Relaxed point defects in ScInTe3 (Cmc21)

Each is one defect in a periodic cell, named by the atoms that it adds and removes. Nearby atoms may have rearranged, and its site needn't be the most stable one. Unless it was free, the lattice is the bulk crystal's, which may come from another functional.

As in place of one Te atom (AsIn10Sc10Te29, charge +1), relaxed in r2SCAN+rVV10:
50
Lattice="8.562 0 -7.0649 6.4215 10.9143 0 6.4215 -10.9143 7.0649" pbc="T T T"
In 12.901 8.276 -6.482
Te 10.605 2.238 -5.673
Te 8.681 -1.286 -5.393
Te 12.95 5.803 -5.079
Sc 10.917 7.34 -3.714
Sc 12.846 -3.594 -3.523
Sc 15.078 7.321 -3.527
In 6.284 2.434 -2.958
In 10.444 2.803 -3.009
In 14.927 2.701 -2.943
Te 6.506 -2.196 -2.177
Te 14.99 -2.166 -2.16
Te 10.773 -2.187 -2.098
As 8.822 7.566 -2.038
Te 17.061 1.295 -1.778
Te 12.657 1.553 -1.767
Te 4.127 1.145 -1.715
Te 8.508 1.264 -1.721
Te 6.287 4.905 -1.566
Te 12.836 -5.82 -1.546
Te 14.979 5.136 -1.495
Te 10.337 5.339 -1.539
Sc 14.939 -7.261 -0.041
Sc 10.739 -7.243 -0.017
Sc 4.181 3.582 -0.019
Sc 8.391 3.616 0.081
Sc 13 3.707 0.168
In 8.668 8.224 0.495
In 10.803 -2.573 0.63
In 15.022 -2.552 0.551
In 6.512 -2.516 0.557
Te 10.71 2.382 1.348
Te 12.827 -8.686 1.373
Te 6.322 2.201 1.425
Te 15.038 2.21 1.398
Te 4.306 -1.251 1.74
Te 8.656 -1.199 1.808
Te 17.189 -1.2 1.751
Te 15.056 -5.033 1.891
Te 10.707 -5.064 2
Te 6.446 -4.97 2.003
Te 12.956 -1.293 1.956
Te 8.589 5.829 2.07
Sc 12.889 -3.802 3.538
Sc 8.591 -3.579 3.562
In 8.495 -8.296 4.115
In 10.637 2.644 4.08
Te 10.815 -2.298 4.938
Te 12.777 1.26 5.284
Te 8.537 -5.839 5.506

As in place of one Te atom (AsIn10Sc10Te29, atomic moments summing to 0.5 μB), relaxed in r2SCAN+rVV10:
50
Lattice="8.562 0 -7.0649 6.4215 10.9143 0 6.4215 -10.9143 7.0649" pbc="T T T"
In 12.832 8.331 -6.45
Te 10.691 2.262 -5.673
Te 8.61 -1.257 -5.323
Te 12.857 5.851 -5.074
Sc 15.017 7.287 -3.551
Sc 10.739 7.283 -3.529
In 6.405 2.569 -2.959
In 10.681 2.606 -2.957
In 14.974 2.618 -2.957
Te 6.454 -2.246 -2.148
Te 10.726 -2.245 -2.123
Te 14.972 -2.246 -2.142
As 8.567 8.081 -2.142
Te 4.245 1.247 -1.743
Te 8.556 1.254 -1.731
Te 12.833 1.278 -1.741
Te 17.114 1.263 -1.74
Te 12.845 -5.852 -1.562
Te 6.412 5.033 -1.551
Te 14.98 5.077 -1.552
Te 10.687 5.065 -1.543
Sc 10.699 -7.25 -0.009
Sc 14.98 -7.244 -0.001
Sc 4.272 3.644 0.005
Sc 8.557 3.65 0.017
Sc 12.85 3.668 0.003
In 8.574 8.32 0.432
In 6.449 -2.572 0.575
In 10.735 -2.571 0.605
In 14.992 -2.563 0.586
Te 12.839 -8.643 1.382
Te 6.415 2.246 1.392
Te 10.712 2.263 1.39
Te 14.987 2.265 1.385
Te 4.266 -1.257 1.737
Te 8.585 -1.226 1.804
Te 17.117 -1.223 1.844
Te 12.878 -1.229 1.86
Te 10.678 -5.053 1.984
Te 6.419 -5.038 1.983
Te 14.978 -5.034 1.965
Te 8.563 5.881 1.974
Sc 4.268 -3.628 3.511
Sc 8.553 -3.624 3.541
Sc 12.814 -3.646 3.55
In 8.549 -8.282 4.101
In 10.699 2.591 4.113
Te 10.694 -2.253 4.956
Te 12.861 1.257 5.333
Te 8.569 -5.835 5.524

As in place of one Te atom (AsIn20Sc20Te59, charge -1), relaxed in r2SCAN+rVV10:
100
Lattice="0 0 14.1298 -10.7025 -10.9143 0 10.7025 -10.9143 0" pbc="T T T"
Sc 0.001 -18.161 0.005
Sc -2.147 -7.263 0.011
Sc 2.146 -7.263 0.015
Sc -6.436 -7.22 0.037
Sc 6.436 -7.222 0.04
In -4.236 -13.514 0.577
In 0.007 -13.49 0.58
In 4.247 -13.513 0.573
In -2.142 -2.607 0.573
In 2.157 -2.607 0.576
Te -2.134 -19.573 1.39
Te 2.136 -19.573 1.387
Te -4.29 -8.649 1.391
Te -0.001 -8.649 1.389
Te 4.29 -8.65 1.394
Te -6.404 -12.188 1.791
Te -2.128 -12.159 1.811
Te 2.139 -12.157 1.809
Te 6.414 -12.187 1.786
Te 0.005 -1.274 1.794
Te -4.23 -15.955 2.017
Te 0.003 -15.965 1.969
Te 4.235 -15.953 2.015
Te -2.138 -5.06 2.002
Te 2.145 -5.061 2.006
Sc -6.379 -14.572 3.535
Sc 6.387 -14.57 3.529
Sc 0.003 -3.651 3.546
Sc -1.993 -14.495 3.635
Sc 1.998 -14.494 3.634
In -2.149 -19.234 4.116
In 2.138 -19.233 4.113
In -4.276 -8.331 4.116
In -0.005 -8.325 4.112
In 4.264 -8.334 4.12
As 0.003 -13.335 4.859
Te -4.268 -13.168 4.925
Te 4.273 -13.169 4.921
Te -2.151 -2.262 4.914
Te 2.155 -2.262 4.915
Te -0.004 -20.581 5.333
Te -6.421 -9.673 5.327
Te -2.133 -9.68 5.333
Te 2.122 -9.681 5.336
Te 6.411 -9.674 5.332
Te -2.138 -16.789 5.539
Te 2.136 -16.788 5.538
Te -4.284 -5.863 5.526
Te 0 -5.862 5.532
Te 4.282 -5.865 5.529
Sc 0 -18.188 7.087
Sc -6.433 -7.278 7.064
Sc -2.146 -7.279 7.066
Sc 2.143 -7.28 7.07
Sc 6.431 -7.278 7.068
In 0.003 -13.531 7.393
In -4.259 -13.512 7.641
In 4.265 -13.511 7.638
In -2.143 -2.608 7.636
In 2.152 -2.608 7.637
Te -2.144 -19.596 8.457
Te 2.144 -19.597 8.455
Te -4.283 -8.666 8.454
Te -0.002 -8.663 8.454
Te 4.281 -8.665 8.458
Te -2.085 -12.206 8.812
Te 2.091 -12.206 8.811
Te -6.416 -12.185 8.865
Te 6.422 -12.184 8.861
Te 0.004 -1.273 8.856
Te 0.001 -15.952 9.014
Te -4.283 -15.981 9.058
Te 4.285 -15.98 9.055
Te -2.141 -5.065 9.062
Te 2.145 -5.065 9.064
Sc -6.406 -14.56 10.608
Sc -2.114 -14.555 10.562
Sc 2.117 -14.555 10.56
Sc 6.41 -14.559 10.603
Sc 0.002 -3.65 10.604
In -2.144 -19.222 11.175
In 2.137 -19.223 11.172
In -4.29 -8.303 11.176
In -0.004 -8.315 11.176
In 4.282 -8.304 11.179
Te -4.262 -13.167 11.973
Te 0.001 -13.157 11.98
Te 4.265 -13.166 11.969
Te -2.139 -2.246 11.981
Te 2.142 -2.247 11.983
Te -0.002 -20.564 12.401
Te -6.423 -9.628 12.417
Te -2.148 -9.649 12.397
Te 2.14 -9.647 12.4
Te 6.418 -9.629 12.419
Te -2.137 -16.759 12.577
Te 2.136 -16.759 12.573
Te 0 -5.852 12.597
Te -4.281 -5.842 12.6
Te 4.282 -5.844 12.604

One Te vacancy (In10Sc10Te29, charge +2), relaxed in r2SCAN+rVV10:
49
Lattice="8.562 0 -7.0649 6.4215 10.9143 0 6.4215 -10.9143 7.0649" pbc="T T T"
In 12.815 8.26 -6.465
Te 10.616 2.114 -5.75
Te 8.541 -1.331 -5.244
Te 12.856 5.733 -4.978
Sc 12.889 -3.592 -3.477
Sc 10.698 7.261 -3.476
In 11.381 3.262 -3.423
Sc 14.966 7.273 -3.412
In 15.095 2.54 -3.026
Te 6.412 -2.238 -2.11
Te 10.704 -2.223 -2.102
Te 15.009 -2.236 -2.1
Te 8.569 8.673 -2.133
Te 4.323 1.322 -1.897
Te 12.779 1.385 -1.916
Te 17.133 1.161 -1.746
Te 12.826 -5.901 -1.597
Te 15.015 4.991 -1.552
Te 6.5 5.057 -1.451
Te 10.611 5.057 -1.457
Sc 14.964 -7.228 -0.061
Sc 10.729 -7.345 -0.025
Sc 4.24 3.577 -0.015
Sc 12.867 3.638 0.031
Sc 8.578 3.8 0.279
In 14.986 -2.65 0.606
In 6.44 -2.612 0.605
In 10.749 -2.64 0.601
In 8.587 8.356 0.581
Te 12.917 -8.788 1.34
Te 6.466 2.162 1.287
Te 10.694 2.182 1.33
Te 14.975 2.18 1.371
Te 8.605 -1.3 1.807
Te 12.864 -1.292 1.829
Te 17.128 -1.307 1.823
Te 4.309 -1.242 1.809
Te 10.691 -5.169 2.041
Te 6.4 -5.076 2.011
Te 14.986 -5.116 2.012
Te 8.569 5.911 2.082
Sc 8.544 -3.669 3.544
Sc 12.864 -3.667 3.566
In 12.187 -7.713 3.702
In 8.437 -8.354 4.092
In 10.675 2.522 4.082
Te 10.708 -2.331 4.954
Te 12.795 1.188 5.357
Te 8.569 -5.883 5.511

One Te vacancy (In10Sc10Te29, charge -2), relaxed in r2SCAN+rVV10:
49
Lattice="8.562 0 -7.0649 6.4215 10.9143 0 6.4215 -10.9143 7.0649" pbc="T T T"
In 12.865 8.312 -6.509
Te 10.704 2.405 -5.448
Te 8.592 -1.241 -5.304
Te 12.814 5.88 -5.073
Sc 14.998 7.246 -3.578
Sc 10.705 7.279 -3.502
In 14.979 2.619 -3.073
In 6.863 2.386 -2.601
In 10.234 2.388 -2.576
Te 14.971 -2.308 -2.151
Te 6.487 -2.197 -2.173
Te 10.699 -2.235 -2.18
Te 8.555 8.721 -2.178
Te 12.872 1.325 -1.81
Te 17.119 1.269 -1.816
Te 4.287 1.292 -1.718
Te 12.859 -5.908 -1.571
Te 15.041 5.059 -1.591
Te 6.319 5.184 -1.466
Te 10.75 5.227 -1.495
Sc 8.565 3.663 -0.292
Sc 12.836 3.673 -0.107
Sc 10.767 -7.341 0.02
Sc 4.238 3.625 0.016
Sc 14.989 -7.352 0.082
In 6.42 -2.635 0.536
In 10.712 -2.637 0.54
In 8.581 8.302 0.53
In 15.003 -2.561 0.587
Te 10.645 2.257 1.228
Te 6.487 2.248 1.258
Te 14.954 2.269 1.353
Te 12.857 -8.534 1.579
Te 4.301 -1.278 1.776
Te 8.566 -1.294 1.755
Te 12.824 -1.269 1.776
Te 17.162 -1.218 1.775
Te 8.555 5.832 1.904
Te 6.431 -5.08 1.977
Te 10.698 -5.069 1.967
Te 14.982 -5.016 1.985
Sc 4.262 -3.694 3.512
Sc 8.566 -3.679 3.537
Sc 12.841 -3.692 3.586
In 10.699 2.576 3.986
In 8.602 -8.336 4.085
Te 10.673 -2.237 4.901
Te 12.831 1.27 5.275
Te 8.521 -5.881 5.529

One Te vacancy (In10Sc10Te29, charge +1, atomic moments summing to 0.6 μB), relaxed in r2SCAN+rVV10:
49
Lattice="8.562 0 -7.0649 6.4215 10.9143 0 6.4215 -10.9143 7.0649" pbc="T T T"
In 12.843 8.26 -6.47
Te 10.628 2.1 -5.795
Te 8.554 -1.306 -5.229
Te 12.85 5.752 -5.003
Sc 12.888 -3.608 -3.456
In 11.42 3.336 -3.457
Sc 10.692 7.224 -3.45
Sc 14.958 7.267 -3.416
In 15.069 2.52 -3.024
Te 6.407 -2.243 -2.101
Te 10.699 -2.23 -2.091
Te 15.011 -2.24 -2.088
Te 8.568 8.68 -2.126
Te 4.336 1.342 -1.912
Te 12.761 1.396 -1.895
Te 17.136 1.163 -1.753
Te 12.834 -5.917 -1.596
Te 15.008 4.991 -1.556
Te 6.49 5.088 -1.421
Te 10.597 5.1 -1.386
Sc 14.989 -7.256 -0.058
Sc 10.726 -7.355 -0.039
Sc 4.242 3.571 -0.007
Sc 12.838 3.64 0.02
Sc 8.584 3.814 0.267
In 10.744 -2.651 0.609
In 15.001 -2.658 0.618
In 6.429 -2.628 0.612
In 8.585 8.353 0.593
Te 12.908 -8.777 1.321
Te 6.468 2.168 1.282
Te 10.679 2.154 1.279
Te 14.961 2.174 1.345
Te 8.597 -1.314 1.81
Te 12.866 -1.303 1.826
Te 17.143 -1.325 1.838
Te 4.309 -1.247 1.823
Te 10.688 -5.176 2.046
Te 6.401 -5.081 2.032
Te 14.981 -5.129 2.024
Te 8.566 5.919 2.101
Sc 8.55 -3.678 3.562
Sc 12.866 -3.675 3.576
In 12.201 -7.677 3.693
In 10.674 2.518 4.036
In 8.446 -8.355 4.07
Te 10.714 -2.314 4.942
Te 12.788 1.199 5.331
Te 8.57 -5.885 5.51

One Te vacancy (In10Sc10Te29, charge -1, atomic moments summing to 0.6 μB), relaxed in r2SCAN+rVV10:
49
Lattice="8.562 0 -7.0649 6.4215 10.9143 0 6.4215 -10.9143 7.0649" pbc="T T T"
In 12.863 8.325 -6.501
Te 10.702 2.339 -5.541
Te 8.585 -1.242 -5.28
Te 12.828 5.874 -5.084
Sc 10.704 7.282 -3.529
Sc 14.972 7.257 -3.542
In 14.917 2.575 -3.025
In 6.925 2.456 -2.707
In 10.162 2.477 -2.731
Te 10.688 -2.242 -2.161
Te 8.569 8.712 -2.174
Te 14.984 -2.285 -2.144
Te 6.454 -2.23 -2.148
Te 17.089 1.24 -1.797
Te 12.717 1.329 -1.816
Te 4.403 1.298 -1.743
Te 12.848 -5.916 -1.581
Te 15.024 5.035 -1.583
Te 6.373 5.13 -1.511
Te 10.718 5.159 -1.531
Sc 12.828 3.668 -0.078
Sc 8.563 3.779 -0.089
Sc 10.752 -7.335 0.022
Sc 14.991 -7.337 0.025
Sc 4.26 3.634 0.009
In 8.584 8.341 0.541
In 6.425 -2.62 0.567
In 10.714 -2.637 0.554
In 15.007 -2.566 0.586
Te 6.49 2.258 1.295
Te 10.642 2.259 1.266
Te 14.955 2.25 1.347
Te 12.882 -8.577 1.529
Te 4.305 -1.257 1.794
Te 8.577 -1.281 1.767
Te 12.833 -1.26 1.773
Te 17.159 -1.217 1.781
Te 6.418 -5.075 1.985
Te 10.704 -5.079 1.975
Te 14.989 -5.034 1.969
Te 8.556 5.879 1.955
Sc 4.282 -3.664 3.539
Sc 8.569 -3.675 3.532
Sc 12.856 -3.668 3.547
In 10.678 2.544 4.027
In 8.643 -8.374 4.083
Te 10.697 -2.264 4.906
Te 12.845 1.245 5.265
Te 8.548 -5.898 5.502

One Sc vacancy (In10Sc9Te30, charge -3), relaxed in r2SCAN+rVV10:
49
Lattice="8.562 0 -7.0649 6.4215 10.9143 0 6.4215 -10.9143 7.0649" pbc="T T T"
In 12.851 8.335 -6.489
Te 10.684 2.312 -5.684
Te 8.56 -1.22 -5.251
Te 12.835 5.88 -5.081
Sc 10.616 7.23 -3.589
Sc 12.845 -3.698 -3.484
Sc 14.957 7.265 -3.517
In 6.329 2.578 -3.032
In 10.718 2.576 -3.007
In 14.996 2.599 -2.943
Te 10.691 -2.24 -2.161
Te 6.383 -2.288 -2.142
Te 14.997 -2.263 -2.134
Te 8.57 8.662 -2.132
Te 8.53 1.299 -1.756
Te 4.237 1.262 -1.705
Te 12.856 1.268 -1.702
Te 17.137 1.267 -1.748
Te 12.761 -5.816 -1.592
Te 6.428 5.036 -1.559
Te 10.719 5.053 -1.555
Te 14.956 5.061 -1.536
Sc 10.779 -7.296 0.045
Sc 4.206 3.63 0.028
Sc 12.846 3.637 0.036
Sc 8.567 3.663 -0.027
In 14.998 -2.684 0.588
In 6.443 -2.595 0.582
In 10.753 -2.584 0.558
In 8.561 8.365 0.59
Te 12.891 -8.602 1.355
Te 6.436 2.293 1.396
Te 10.68 2.317 1.425
Te 14.994 2.342 1.454
Te 4.309 -1.254 1.804
Te 8.595 -1.269 1.791
Te 12.889 -1.252 1.783
Te 17.121 -1.242 1.775
Te 8.528 5.898 1.949
Te 14.979 -5.11 1.957
Te 6.426 -5.045 1.995
Te 10.715 -5.021 1.957
Sc 12.929 -3.702 3.495
Sc 8.597 -3.698 3.593
In 8.431 -8.299 4.228
In 10.794 2.627 4.199
Te 10.755 -2.287 4.922
Te 12.813 1.048 5.159
Te 8.632 -5.815 5.491

One Sc vacancy (In10Sc9Te30, charge -2, atomic moments summing to 0.6 μB), relaxed in r2SCAN+rVV10:
49
Lattice="8.562 0 -7.0649 6.4215 10.9143 0 6.4215 -10.9143 7.0649" pbc="T T T"
In 12.859 8.351 -6.48
Te 10.664 2.325 -5.712
Te 8.568 -1.218 -5.235
Te 12.835 5.884 -5.087
Sc 10.635 7.252 -3.574
Sc 12.839 -3.702 -3.492
Sc 14.957 7.261 -3.516
In 6.329 2.529 -3.031
In 10.706 2.564 -3.009
In 14.992 2.575 -2.94
Te 6.394 -2.278 -2.138
Te 10.694 -2.265 -2.149
Te 14.989 -2.264 -2.135
Te 8.563 8.658 -2.125
Te 8.531 1.275 -1.751
Te 4.22 1.247 -1.704
Te 12.839 1.25 -1.707
Te 17.129 1.248 -1.72
Te 12.791 -5.839 -1.589
Te 6.437 5.013 -1.584
Te 10.715 5.041 -1.569
Te 14.956 5.046 -1.545
Sc 10.764 -7.273 0.021
Sc 12.842 3.63 0.025
Sc 4.231 3.661 -0.01
Sc 8.566 3.657 -0.023
In 6.436 -2.564 0.586
In 10.744 -2.571 0.572
In 15.013 -2.645 0.588
In 8.565 8.367 0.596
Te 12.963 -8.516 1.332
Te 6.426 2.288 1.394
Te 10.682 2.301 1.421
Te 15 2.342 1.453
Te 8.594 -1.258 1.81
Te 4.295 -1.233 1.824
Te 12.886 -1.248 1.803
Te 17.139 -1.213 1.783
Te 15.004 -5.079 1.947
Te 6.414 -5.033 1.976
Te 10.715 -5.023 1.966
Te 8.532 5.893 1.952
Sc 12.934 -3.709 3.487
Sc 8.576 -3.698 3.577
In 8.422 -8.314 4.223
In 10.761 2.609 4.185
Te 10.761 -2.32 4.926
Te 12.789 1.045 5.21
Te 8.623 -5.828 5.496

One In vacancy (In9Sc10Te30, charge -3), relaxed in r2SCAN+rVV10:
49
Lattice="8.562 0 -7.0649 6.4215 10.9143 0 6.4215 -10.9143 7.0649" pbc="T T T"
Te 10.726 2.219 -5.685
Te 8.536 -1.303 -5.306
Te 12.858 5.836 -5.08
Sc 10.63 7.288 -3.677
Sc 12.989 -3.56 -3.452
Sc 14.982 7.273 -3.546
In 10.695 2.647 -2.977
In 14.969 2.575 -2.956
In 6.412 2.665 -2.985
Te 6.395 -2.299 -2.161
Te 8.566 8.673 -2.161
Te 10.694 -2.315 -2.133
Te 14.992 -2.446 -1.927
Te 4.298 1.276 -1.752
Te 8.55 1.302 -1.765
Te 17.097 1.24 -1.717
Te 12.82 1.25 -1.741
Te 14.976 5.039 -1.562
Te 12.835 -5.87 -1.541
Te 6.412 5.091 -1.55
Te 10.724 5.075 -1.541
Sc 10.711 -7.229 0.036
Sc 4.284 3.679 -0.007
Sc 8.566 3.703 0.003
Sc 12.836 3.653 0.014
Sc 14.977 -7.158 0.137
In 8.563 8.309 0.548
In 6.47 -2.614 0.563
In 19.121 -2.575 0.565
In 10.83 -2.537 0.619
Te 12.814 -8.705 1.377
Te 6.433 2.261 1.383
Te 10.691 2.26 1.403
Te 14.983 2.26 1.402
Te 13.048 -1.377 1.67
Te 16.98 -1.372 1.733
Te 4.303 -1.271 1.752
Te 8.597 -1.243 1.756
Te 6.427 -5.073 1.994
Te 10.627 -5.047 1.991
Te 8.601 5.867 1.998
Te 14.981 -5.166 2.083
Sc 12.898 -3.604 3.364
Sc 8.46 -3.538 3.615
In 8.547 -8.3 4.128
In 10.678 2.589 4.136
Te 10.758 -2.284 4.903
Te 12.834 1.305 5.371
Te 8.559 -5.859 5.533

One In vacancy (In9Sc10Te30, charge -2, atomic moments summing to 0.6 μB), relaxed in r2SCAN+rVV10:
49
Lattice="8.562 0 -7.0649 6.4215 10.9143 0 6.4215 -10.9143 7.0649" pbc="T T T"
Te 10.703 2.239 -5.668
Te 8.538 -1.275 -5.295
Te 12.85 5.868 -5.107
Sc 10.618 7.268 -3.657
Sc 14.978 7.275 -3.55
Sc 12.978 -3.556 -3.459
In 6.407 2.631 -2.971
In 10.688 2.63 -2.955
In 14.974 2.585 -2.954
Te 6.38 -2.294 -2.177
Te 10.697 -2.277 -2.148
Te 8.556 8.65 -2.142
Te 14.99 -2.4 -1.94
Te 17.104 1.243 -1.723
Te 4.283 1.256 -1.744
Te 8.549 1.278 -1.748
Te 12.829 1.255 -1.741
Te 14.983 5.054 -1.564
Te 12.837 -5.854 -1.539
Te 6.412 5.058 -1.525
Te 10.708 5.072 -1.544
Sc 10.711 -7.236 0.025
Sc 4.271 3.656 0.002
Sc 8.575 3.677 0.02
Sc 12.844 3.661 0.004
Sc 14.971 -7.175 0.11
In 6.469 -2.577 0.556
In 10.84 -2.584 0.586
In 19.137 -2.535 0.559
In 8.568 8.318 0.57
Te 12.816 -8.701 1.385
Te 10.717 2.248 1.408
Te 6.43 2.255 1.39
Te 14.983 2.265 1.399
Te 13.125 -1.428 1.647
Te 16.956 -1.347 1.726
Te 8.637 -1.253 1.763
Te 4.305 -1.244 1.757
Te 10.635 -5.054 2.002
Te 14.941 -5.099 2.019
Te 6.421 -5.047 1.974
Te 8.6 5.871 2.002
Sc 12.894 -3.684 3.46
Sc 8.45 -3.559 3.612
In 8.55 -8.3 4.125
In 10.679 2.602 4.137
Te 10.754 -2.272 4.879
Te 12.834 1.293 5.355
Te 8.558 -5.859 5.534

One interstitial Te atom (In10Sc10Te31, charge -2), relaxed in r2SCAN+rVV10:
51
Lattice="8.562 0 -7.0649 6.4215 10.9143 0 6.4215 -10.9143 7.0649" pbc="T T T"
In 12.88 8.391 -6.438
Te 10.699 2.317 -5.703
Te 8.495 -1.059 -5.192
Te 12.8 5.912 -5.052
Sc 10.71 7.291 -3.465
Sc 14.961 7.33 -3.46
In 6.4 2.73 -3.01
In 10.733 2.669 -2.978
In 15.04 2.701 -3.017
Te 6.395 -2.077 -2.209
Te 8.595 8.777 -2.196
Te 14.923 -2.36 -2.145
Te 10.741 -2.323 -2.118
Te 8.53 1.388 -1.831
Te 12.924 1.355 -1.837
Te 17.09 1.305 -1.695
Te 4.285 1.354 -1.749
Te 6.488 5.077 -1.463
Te 10.724 5.085 -1.465
Te 14.944 5.09 -1.547
Te 12.839 -5.655 -1.185
Sc 14.864 -7.211 0.03
Sc 10.718 -7.144 -0.016
Sc 4.313 3.699 0.013
Sc 8.842 3.581 0.282
Sc 12.608 3.567 0.283
In 14.996 -2.805 0.543
In 6.411 -2.281 0.506
In 8.504 8.707 0.529
In 10.668 -2.623 0.612
Te 10.738 1.326 0.779
Te 12.751 -8.671 1.368
Te 6.488 2.277 1.351
Te 14.962 2.276 1.393
Te 6.781 -4.764 1.695
Te 17.06 -1.3 1.745
Te 8.232 6.195 1.718
Te 12.922 -1.414 1.792
Te 8.571 -1.24 1.938
Te 4.279 -1.253 1.955
Te 10.729 -5.058 2.109
Te 15.036 -5.139 2.154
Te 10.7 4.17 2.526
Sc 4.273 -3.965 3.49
Sc 12.891 -3.697 3.626
Sc 8.587 -3.648 3.622
In 10.679 1.584 3.598
In 8.519 -8.283 4.102
Te 10.767 -2.229 4.965
Te 12.84 1.292 5.372
Te 8.526 -5.847 5.565

One interstitial Te atom (In10Sc10Te31, charge -1, atomic moments summing to 0.6 μB), relaxed in r2SCAN+rVV10:
51
Lattice="8.562 0 -7.0649 6.4215 10.9143 0 6.4215 -10.9143 7.0649" pbc="T T T"
In 12.873 8.404 -6.432
Te 10.691 2.332 -5.721
Te 8.505 -1.073 -5.188
Te 12.816 5.92 -5.059
Sc 10.707 7.302 -3.474
Sc 14.948 7.339 -3.451
In 6.394 2.735 -3.008
In 10.724 2.665 -3
In 15.027 2.704 -3.027
Te 6.388 -2.085 -2.188
Te 8.587 8.75 -2.164
Te 10.715 -2.288 -2.094
Te 14.925 -2.323 -2.139
Te 12.912 1.331 -1.866
Te 8.53 1.374 -1.851
Te 4.287 1.353 -1.756
Te 17.045 1.29 -1.666
Te 6.504 5.088 -1.457
Te 10.73 5.08 -1.487
Te 14.913 5.087 -1.533
Te 12.815 -5.691 -1.297
Sc 14.868 -7.188 0.013
Sc 10.71 -7.142 -0.019
Sc 4.326 3.699 0.008
Sc 8.825 3.599 0.225
Sc 12.676 3.573 0.2
In 6.376 -2.252 0.528
In 15.012 -2.742 0.553
In 10.68 -2.641 0.624
In 8.515 8.66 0.564
Te 10.737 1.396 0.786
Te 6.507 2.274 1.345
Te 12.763 -8.644 1.362
Te 14.97 2.258 1.382
Te 6.667 -4.75 1.751
Te 12.911 -1.387 1.803
Te 17.071 -1.267 1.77
Te 8.321 6.151 1.813
Te 8.578 -1.242 1.929
Te 4.259 -1.191 1.967
Te 10.701 -5.065 2.105
Te 15.019 -5.107 2.11
Te 10.821 3.974 2.455
Sc 4.251 -3.859 3.527
Sc 12.889 -3.692 3.623
Sc 8.581 -3.637 3.636
In 10.673 1.383 3.683
In 8.529 -8.276 4.087
Te 10.759 -2.219 4.965
Te 12.878 1.282 5.4
Te 8.536 -5.841 5.554

One interstitial Sc atom (In10Sc11Te30, charge +3), relaxed in r2SCAN+rVV10:
51
Lattice="8.562 0 -7.0649 6.4215 10.9143 0 6.4215 -10.9143 7.0649" pbc="T T T"
Te 10.704 2.221 -5.617
Te 8.55 -1.354 -5.316
Te 12.809 5.763 -5.095
Sc 10.724 -0.131 -3.725
Sc 14.886 7.142 -3.536
Sc 10.67 7.241 -3.541
In 15.03 2.464 -3.055
In 6.368 2.509 -3.038
In 10.691 3.005 -2.963
Te 6.418 -2.24 -2.16
Te 8.549 8.638 -2.166
Te 10.677 -2.522 -2.063
Te 14.963 -2.306 -2.137
Te 8.676 1.232 -1.903
Te 12.721 1.215 -1.904
Te 4.265 1.161 -1.762
Te 17.094 1.158 -1.717
Te 12.808 -5.937 -1.585
Te 6.483 4.947 -1.589
Te 14.91 4.912 -1.615
Te 10.703 5.2 -1.357
Sc 14.904 -7.321 -0.055
Sc 4.352 3.569 -0.102
Sc 10.667 -7.317 -0.019
Sc 8.585 3.586 0.053
Sc 12.824 3.576 0.062
In 6.622 -2.722 0.515
In 19.078 -2.743 0.527
In 8.533 8.154 0.511
In 14.975 -2.667 0.578
In 10.727 -2.524 0.733
Te 12.804 -8.768 1.324
Te 6.434 2.12 1.295
Te 10.704 2.144 1.385
Te 14.969 2.195 1.371
Te 4.275 -1.356 1.733
Te 17.105 -1.277 1.804
Te 12.911 -1.25 1.842
Te 8.539 -1.236 1.865
Te 6.441 -5.105 1.989
Te 10.68 -5.073 1.959
Te 14.983 -5.139 1.981
Te 8.531 5.785 2.024
Sc 4.328 -3.755 3.526
Sc 12.856 -3.725 3.509
Sc 8.59 -3.695 3.594
In 8.534 -8.393 4.098
In 10.677 2.478 4.116
Te 10.754 -2.288 4.928
Te 12.844 1.175 5.345
Te 8.556 -5.941 5.537

One interstitial In atom (In11Sc10Te30, charge +3), relaxed in r2SCAN+rVV10:
51
Lattice="8.562 0 -7.0649 6.4215 10.9143 0 6.4215 -10.9143 7.0649" pbc="T T T"
Te 10.715 2.321 -5.536
Te 8.562 -1.385 -5.361
Te 12.782 5.771 -5.135
In 10.689 -0.097 -3.607
Sc 14.849 7.122 -3.581
Sc 10.674 7.271 -3.552
In 15.043 2.517 -3.079
In 6.336 2.553 -3.051
In 10.696 3.127 -2.898
Te 6.45 -2.203 -2.19
Te 8.548 8.657 -2.194
Te 10.68 -2.559 -2.092
Te 14.965 -2.262 -2.148
Te 8.656 1.329 -1.893
Te 12.745 1.321 -1.884
Te 4.261 1.168 -1.763
Te 17.098 1.196 -1.74
Te 12.823 -5.91 -1.582
Te 14.92 4.949 -1.61
Te 6.475 4.98 -1.589
Te 10.721 5.319 -1.291
Sc 14.909 -7.305 -0.052
Sc 4.359 3.571 -0.11
Sc 10.675 -7.299 -0.019
Sc 12.823 3.639 0.082
Sc 8.599 3.665 0.081
In 6.615 -2.656 0.504
In 19.081 -2.707 0.512
In 8.551 8.153 0.481
In 14.975 -2.64 0.568
In 10.727 -2.518 0.705
Te 12.807 -8.762 1.318
Te 6.458 2.139 1.28
Te 10.71 2.182 1.382
Te 14.968 2.202 1.352
Te 4.272 -1.369 1.697
Te 17.104 -1.253 1.793
Te 12.903 -1.236 1.825
Te 8.564 -1.212 1.857
Te 6.503 -5.066 1.988
Te 10.686 -5.059 1.96
Te 14.982 -5.114 1.968
Te 8.544 5.797 2.037
Sc 4.391 -3.753 3.497
Sc 12.855 -3.7 3.497
Sc 8.615 -3.657 3.6
In 8.531 -8.395 4.079
In 10.695 2.508 4.114
Te 10.767 -2.241 4.913
Te 12.849 1.191 5.358
Te 8.563 -5.945 5.514
